Relaxed crystal structures

Bi4InTe7 (P-3m1), relaxed in r2SCAN+rVV10:
{"group": "P-3m1", "cell": {"a": 4.373, "c": 24.659}, "sites": [["Bi", "2d", "1/3", "2/3", 0.1568], ["Bi", "2d", "1/3", "2/3", 0.4168], ["In", "1a", 0, 0, 0], ["Te", "1b", 0, 0, 0.5], ["Te", "2c", 0, 0, 0.227], ["Te", "2d", "1/3", "2/3", 0.6532], ["Te", "2d", "1/3", "2/3", 0.9274]]}

La3BiTe2 (Cmmm), relaxed in r2SCAN+rVV10:
{"group": "Cmmm", "cell": {"a": 6.521, "b": 19.554, "c": 6.512}, "sites": [["La", "2a", 0, 0, 0], ["La", "2c", 0.5, 0, 0.5], ["La", "4i", 0, 0.3334, 0], ["La", "4j", 0, 0.1671, 0.5], ["Bi", "4i", 0, 0.1664, 0], ["Te", "2b", 0.5, 0, 0], ["Te", "2d", 0, 0, 0.5], ["Te", "4j", 0, 0.3337, 0.5]]}

Pr3BiTe2 (Cmmm), relaxed in r2SCAN+rVV10:
{"group": "Cmmm", "cell": {"a": 6.433, "b": 19.28, "c": 6.427}, "sites": [["Pr", "2a", 0, 0, 0], ["Pr", "2c", 0.5, 0, 0.5], ["Pr", "4i", 0, 0.3331, 0], ["Pr", "4j", 0, 0.1676, 0.5], ["Bi", "4i", 0, 0.1663, 0], ["Te", "2b", 0.5, 0, 0], ["Te", "2d", 0, 0, 0.5], ["Te", "4j", 0, 0.3339, 0.5]]}
